Relaxed structures: P-3m1 CaI2(0001) on Pm-3m SrTiO3(110)

5 cells of CaI2(0001) on 4 of SrTiO3(110), with [1-100] along [001]; the film is strained by +0.7% and −1.3% in the plane and +0.2% along its normal. The learned potential PET-MAD placed the film on the substrate, for up to three pairs of terminations. DFT then relaxed up to 6 Å on each side of the interface, with the rest of the substrate held and the rest of the film rigid, and the same atoms of each slab alone.

The interface (15 Ca, 30 I, 84 O, 28 Sr and 28 Ti atoms), relaxed in r2SCAN+rVV10:
185
Lattice="-7.804 0 0 -3.902 -11.0365 0 0 0 51.84" pbc="T T F"
O -9.752 -6.598 6.505
O -5.85 -6.598 6.505
O -5.85 -1.08 6.505
O -1.948 -1.08 6.505
O -7.802 -8.435 7.411
O -3.9 -8.435 7.411
O -7.802 -2.916 7.411
O -3.9 -2.916 7.411
Ti -9.754 -8.003 7.534
Ti -5.852 -8.003 7.534
Ti -5.852 -2.485 7.534
Ti -1.95 -2.485 7.534
Sr -7.802 -10.961 7.587
Sr -3.901 -10.961 7.587
Sr -7.802 -5.443 7.587
Sr -3.901 -5.443 7.587
O -9.754 -9.834 8.824
O -5.852 -9.834 8.824
O -5.852 -4.316 8.824
O -1.95 -4.316 8.824
O -9.755 -7.072 9.084
O -5.854 -7.072 9.084
O -5.854 -1.554 9.084
O -1.952 -1.554 9.084
Ti -9.753 -10.971 10.311
Ti -5.851 -10.971 10.311
O -7.804 -5.535 10.319
Ti -5.851 -5.453 10.311
O -3.902 -5.535 10.319
Ti -1.949 -5.453 10.311
O -7.804 -0.017 10.319
O -3.902 -0.017 10.319
Sr -7.803 -8.243 10.357
Sr -3.901 -8.243 10.357
Sr -7.803 -2.725 10.357
Sr -3.901 -2.725 10.357
O -9.755 -9.657 11.704
O -5.853 -9.657 11.704
O -9.755 -6.898 11.704
O -5.853 -6.898 11.704
O -5.853 -4.139 11.704
O -1.951 -4.139 11.704
O -5.853 -1.38 11.704
O -1.951 -1.38 11.704
Ti -9.755 -8.277 13.083
O -7.804 -8.277 13.083
Ti -5.853 -8.277 13.083
O -3.902 -8.277 13.083
Sr -7.804 -5.518 13.083
Sr -3.902 -5.518 13.083
O -7.804 -2.759 13.083
Ti -5.853 -2.759 13.083
O -3.902 -2.759 13.083
Ti -1.951 -2.759 13.083
Sr -3.902 0 13.083
Sr 0 0 13.083
O -9.755 -9.657 14.463
O -5.853 -9.657 14.463
O -9.755 -6.898 14.463
O -5.853 -6.898 14.463
O -5.853 -4.139 14.463
O -1.951 -4.139 14.463
O -5.853 -1.38 14.463
O -1.951 -1.38 14.463
Sr -7.804 -8.277 15.842
Sr -3.902 -8.277 15.842
O -7.804 -5.518 15.842
Ti -5.853 -5.518 15.842
O -3.902 -5.518 15.842
Ti -1.951 -5.518 15.842
Sr -7.804 -2.759 15.842
Sr -3.902 -2.759 15.842
Ti -5.853 0 15.842
O -3.902 0 15.842
Ti -1.951 0 15.842
O 0 0 15.842
O -9.755 -9.657 17.222
O -5.853 -9.657 17.222
O -9.755 -6.898 17.222
O -5.853 -6.898 17.222
O -5.853 -4.139 17.222
O -1.951 -4.139 17.222
O -5.853 -1.38 17.222
O -1.951 -1.38 17.222
Ti -9.755 -8.277 18.602
O -7.804 -8.277 18.602
Ti -5.853 -8.277 18.602
O -3.902 -8.277 18.602
Sr -7.804 -5.518 18.602
Sr -3.902 -5.518 18.602
O -7.804 -2.759 18.602
Ti -5.853 -2.759 18.602
O -3.902 -2.759 18.602
Ti -1.951 -2.759 18.602
Sr -3.902 0 18.602
Sr 0 0 18.602
O -9.75 -6.881 19.919
O -5.858 -6.881 19.918
O -5.85 -1.362 19.917
O -1.954 -1.363 19.919
O -9.766 -9.637 20.044
O -5.842 -9.637 20.044
O -5.855 -4.118 20.044
O -1.949 -4.119 20.044
Sr -7.805 -8.284 21.316
Sr -3.902 -8.284 21.318
Sr -7.805 -2.761 21.326
Sr -3.902 -2.772 21.306
Ti -9.756 -11.007 21.376
Ti -5.854 -11.006 21.375
O -7.804 -5.564 21.373
O -3.902 -5.573 21.356
Ti -5.853 -5.488 21.377
Ti -1.953 -5.488 21.377
O -7.804 -0.072 21.373
O -3.902 -0.028 21.354
O -5.852 -7.137 22.55
O -5.814 -1.619 22.549
O -9.756 -7.136 22.553
O -1.991 -1.616 22.554
O -9.765 -9.906 22.893
O -5.844 -9.905 22.893
O -5.841 -4.388 22.895
O -1.963 -4.387 22.895
Sr -7.803 -11.024 24.107
Sr -3.903 -11.012 24.136
Ti -9.752 -8.075 24.1
Ti -5.857 -8.076 24.097
Sr -7.804 -5.487 24.12
Sr -3.903 -5.509 24.133
Ti -5.849 -2.557 24.098
Ti -1.957 -2.557 24.1
O -7.805 -8.491 24.187
O -3.902 -8.458 24.213
O -3.903 -2.971 24.249
O -7.804 -2.938 24.153
O -5.88 -6.684 25.148
O -5.865 -1.161 25.145
O -9.728 -6.683 25.152
O -1.939 -1.166 25.155
I -7.768 -3.82 27.71
I -3.871 -10.361 27.755
I -7.798 -8.26 27.792
I -3.916 -5.946 27.835
I -3.939 -1.595 27.852
Ca -9.108 -6.012 29.521
Ca -1.319 -1.585 29.479
Ca -9.102 -10.418 29.609
Ca -5.226 -8.189 29.559
Ca -5.216 -3.777 29.625
I -6.487 -10.428 31.331
I -10.44 -8.188 31.331
I -6.556 -6.003 31.344
I -2.577 -3.786 31.319
I -6.59 -1.575 31.337
I -3.957 -10.409 34.77
I -7.859 -8.201 34.77
I -3.957 -5.994 34.77
I -7.859 -3.787 34.77
I -3.957 -1.579 34.77
Ca -9.171 -10.407 36.556
Ca -5.269 -8.2 36.556
Ca -9.171 -5.993 36.556
Ca -5.269 -3.785 36.556
Ca -1.367 -1.578 36.556
I -6.582 -10.406 38.343
I -10.484 -8.199 38.343
I -6.582 -5.991 38.343
I -2.68 -3.784 38.343
I -6.582 -1.577 38.343
I -3.999 -10.409 41.79
I -7.901 -8.201 41.79
I -3.999 -5.994 41.79
I -7.901 -3.787 41.79
I -3.999 -1.579 41.79
Ca -9.214 -10.409 43.574
Ca -5.312 -8.202 43.574
Ca -9.214 -5.995 43.574
Ca -5.312 -3.787 43.574
Ca -1.41 -1.58 43.574
I -6.626 -10.407 45.348
I -10.528 -8.2 45.348
I -6.626 -5.993 45.348
I -2.724 -3.785 45.348
I -6.626 -1.578 45.348

The strained slab of P-3m1 CaI2(0001) alone (15 Ca and 30 I atoms), relaxed in r2SCAN+rVV10:
45
Lattice="-7.804 0 0 -3.902 -11.0365 0 0 0 30.72" pbc="T T F"
I -3.922 -10.4 6.566
I -7.824 -8.193 6.566
I -3.922 -5.986 6.566
I -7.824 -3.779 6.566
I -3.922 -1.571 6.566
Ca -9.136 -10.4 8.341
Ca -5.235 -8.193 8.341
Ca -9.136 -5.986 8.341
Ca -5.235 -3.779 8.341
Ca -1.333 -1.571 8.341
I -6.549 -10.398 10.122
I -10.451 -8.191 10.122
I -6.549 -5.984 10.122
I -2.647 -3.776 10.122
I -6.549 -1.569 10.122
I -3.959 -10.4 13.575
I -7.861 -8.193 13.575
I -3.959 -5.985 13.575
I -7.861 -3.778 13.575
I -3.959 -1.571 13.575
Ca -9.173 -10.398 15.361
Ca -5.271 -8.191 15.361
Ca -9.173 -5.984 15.361
Ca -5.271 -3.776 15.361
Ca -1.369 -1.569 15.361
I -6.583 -10.397 17.149
I -10.485 -8.19 17.149
I -6.583 -5.982 17.149
I -2.681 -3.775 17.149
I -6.583 -1.568 17.149
I -4.001 -10.4 20.596
I -7.903 -8.192 20.596
I -4.001 -5.985 20.596
I -7.903 -3.778 20.596
I -4.001 -1.571 20.596
Ca -9.216 -10.4 22.379
Ca -5.314 -8.193 22.379
Ca -9.216 -5.986 22.379
Ca -5.314 -3.778 22.379
Ca -1.412 -1.571 22.379
I -6.628 -10.398 24.154
I -10.53 -8.191 24.154
I -6.628 -5.984 24.154
I -2.726 -3.776 24.154
I -6.628 -1.569 24.154
